Relaxed structures from a DFT study of these cases:
- bulk wurtzite AlN; stress-free
- bulk rock-salt NbN; stress-free
- a shorted capacitor of wurtzite AlN (0001) between NbN(110) electrodes; 8 cation planes thick, rock-salt NbN strained to fit the film, abrupt single-domain model

They can include metastable forms, forms that only their symmetry keeps from distorting, and reference structures, such as a clean host or a free molecule. Many lattices were held, and may come from another functional. Learned potentials proposed many of the starting structures, and made any amorphous part.

A periodic stack of film and electrode (80 Al, 116 N and 36 Nb atoms), relaxed in r2SCAN+rVV10 with its third lattice vector free:
232
Lattice="0 5.3705 0 -15.5034 0 0 -1.6898 -0.5901 29.9226" pbc="T T T"
Al -2.985 0.115 0.06
Al -13.814 2.709 0.105
Al -9.098 0.166 0.152
Al -4.521 2.774 0.223
N -1.482 2.707 1.813
N -15.39 0.032 1.888
N -2.936 0.036 1.937
N -12.275 0.053 1.852
N -6.11 0.088 1.919
N -10.725 2.757 1.852
N -7.623 2.793 1.868
N -9.149 0.116 2.002
N -13.791 2.732 1.968
N -4.518 2.808 2.056
Al -4.523 0.955 2.447
Al -15.405 3.601 2.421
Al -13.828 0.921 2.466
Al -10.743 0.98 2.47
Al -7.604 1.019 2.522
Al -1.412 0.951 2.486
Al -2.938 3.643 2.545
Al -12.253 3.651 2.486
Al -9.178 3.662 2.466
Al -6.104 3.694 2.52
N -15.39 3.629 4.347
N -13.828 0.941 4.37
N -10.742 0.975 4.376
N -7.617 0.994 4.414
N -4.519 0.957 4.377
N -1.415 0.966 4.385
N -2.951 3.649 4.426
N -12.267 3.654 4.383
N -9.182 3.653 4.377
N -6.089 3.665 4.415
Al -15.377 0.047 4.945
Al -9.179 0.082 4.941
Al -13.829 2.744 4.924
Al -4.526 2.754 4.948
Al -12.277 0.068 4.966
Al -6.07 0.085 4.978
Al -2.97 0.076 4.97
Al -1.412 2.746 4.986
Al -10.725 2.759 4.967
Al -7.634 2.775 4.988
N -13.829 2.75 6.839
N -15.376 0.058 6.852
N -12.277 0.069 6.863
N -9.179 0.075 6.851
N -6.074 0.078 6.879
N -2.971 0.072 6.87
N -1.418 2.749 6.878
N -10.727 2.757 6.865
N -7.631 2.765 6.881
N -4.525 2.757 6.86
Al -13.83 0.963 7.429
Al -10.726 0.966 7.437
Al -7.631 0.97 7.439
Al -4.52 0.971 7.443
Al -1.418 0.957 7.443
Al -15.37 3.644 7.44
Al -12.283 3.647 7.431
Al -2.974 3.649 7.439
Al -9.181 3.661 7.441
Al -6.072 3.653 7.442
N -13.829 0.968 9.336
N -10.728 0.966 9.339
N -7.633 0.969 9.344
N -4.519 0.97 9.342
N -1.42 0.964 9.343
N -12.282 3.65 9.335
N -15.373 3.651 9.342
N -9.18 3.659 9.339
N -6.074 3.65 9.347
N -2.973 3.652 9.347
Al -15.376 0.07 9.919
Al -12.279 0.07 9.911
Al -9.181 0.072 9.924
Al -6.073 0.076 9.904
Al -2.972 0.074 9.921
Al -13.827 2.754 9.922
Al -10.728 2.758 9.908
Al -7.632 2.762 9.916
Al -4.523 2.755 9.925
Al -1.421 2.754 9.918
N -15.38 0.073 11.821
N -12.279 0.069 11.816
N -9.184 0.068 11.832
N -6.074 0.077 11.797
N -2.972 0.076 11.826
N -13.83 2.756 11.828
N -10.726 2.758 11.803
N -7.638 2.763 11.824
N -4.525 2.752 11.836
N -1.42 2.754 11.824
Al -13.828 0.961 12.397
Al -10.735 0.979 12.393
Al -7.62 0.963 12.38
Al -4.532 0.952 12.406
Al -1.421 0.967 12.413
Al -12.269 3.646 12.389
Al -9.193 3.648 12.414
Al -15.381 3.659 12.404
Al -6.082 3.667 12.378
Al -2.967 3.656 12.394
N -4.539 0.937 14.321
N -13.819 0.959 14.298
N -10.739 0.988 14.291
N -7.615 0.961 14.27
N -1.413 0.971 14.332
N -12.261 3.634 14.282
N -9.201 3.646 14.345
N -15.385 3.67 14.313
N -6.085 3.677 14.267
N -2.964 3.656 14.289
Al -9.182 0.107 14.837
Al -7.606 2.747 14.83
Al -13.822 2.763 14.841
Al -4.536 2.759 14.798
Al -12.263 0.044 14.857
Al -15.357 0.087 14.918
Al -6.108 0.066 14.931
Al -2.964 0.066 14.911
Al -1.429 2.765 14.89
Al -10.755 2.744 14.958
N -4.558 2.751 16.645
N -12.237 -0.011 16.725
N -9.183 0.146 16.704
N -7.572 2.75 16.697
N -13.842 2.779 16.705
N -2.95 0.049 16.825
N -1.433 2.771 16.815
N -15.302 0.107 16.867
N -6.159 0.057 16.924
N -10.743 2.731 16.984
Al -9.064 3.725 17.21
Al -13.665 1.039 17.315
Al -4.534 0.974 17.339
Al -15.363 3.649 17.303
Al -3.062 3.591 17.34
Al -10.735 0.821 17.444
Al -6.042 3.571 17.382
Al -1.4 0.986 17.528
Al -7.761 1.079 17.464
Al -12.398 3.655 17.526
N -16.06 1.526 19.235
N -5.495 3.501 19.3
N -10.722 0.072 19.366
N -7.996 1.618 19.419
N -13.108 3.562 19.394
Nb -14.774 -0.045 19.572
Nb -6.599 -0.166 19.662
Nb -1.549 3.298 19.659
N -2.876 -0.072 19.807
Nb -12.103 1.677 19.798
Nb -4.251 1.857 19.844
Nb -9.423 3.76 19.803
Nb -9.335 0.766 20.937
Nb -14.702 2.514 20.884
Nb -6.71 2.551 20.913
Nb -4.174 4.345 20.953
Nb -11.945 4.384 21.023
N -13.328 0.746 21.082
Nb -1.555 0.844 21.089
N -10.601 2.576 21.062
N -7.907 4.364 21.107
N -5.472 0.711 21.177
N -15.854 4.367 21.178
N -2.801 2.68 21.27
N -13.404 3.527 22.382
N -8.152 1.843 22.452
N -10.743 0.056 22.592
Nb -11.97 1.844 22.645
Nb -9.382 3.684 22.615
Nb -14.52 0.044 22.656
Nb -6.829 0.025 22.727
N -2.944 -0.045 22.672
N -15.84 1.824 22.693
Nb -4.285 1.785 22.685
N -5.502 3.603 22.683
Nb -1.566 3.651 22.886
Nb -9.243 0.778 24.008
Nb -6.806 2.428 24.04
Nb -11.99 4.266 23.969
N -2.882 2.501 24.149
Nb -14.324 2.555 24.063
N -10.539 2.6 24.132
Nb -1.534 0.711 24.214
N -13.101 0.761 24.18
N -5.367 0.761 24.221
N -8 4.296 24.191
N -15.556 4.415 24.227
Nb -4.109 4.343 24.294
N -10.688 -0.152 25.635
Nb -1.581 3.639 25.605
N -13.076 3.505 25.743
N -5.535 3.523 25.696
N -2.853 0.047 25.826
Nb -11.794 1.616 25.846
N -8.052 1.651 25.767
N -15.718 1.785 25.753
Nb -14.457 -0.062 25.855
Nb -6.59 0.014 25.85
Nb -4.082 1.922 25.86
Nb -9.306 3.645 25.852
N -13.174 0.875 27.006
N -10.514 2.552 26.995
N -5.45 0.99 27.061
N -2.705 2.602 27.116
N -7.874 4.385 27.073
N -15.845 4.454 27.149
Nb -9.339 0.628 27.215
Nb -14.521 2.869 27.251
Nb -4.049 4.293 27.284
Nb -11.754 4.413 27.502
Nb -16.742 1.037 27.598
Nb -6.382 2.845 27.556
N -3.069 0.235 29.141
N -13.976 3.036 29.247
N -4.791 3.144 29.167
N -9.295 0.483 29.313
N -12.327 0.301 29.368
N -15.589 0.386 29.395
N -7.649 3.08 29.377
N -10.909 3.246 29.392
N -17.042 2.878 29.466
N -6.18 0.462 29.644
Al -3.17 2.091 29.749
Al -13.97 -0.494 29.849
Al -12.368 2.149 29.84
Al -7.721 -0.461 29.9
Al -9.305 2.308 29.854
Al -17.065 4.688 29.903
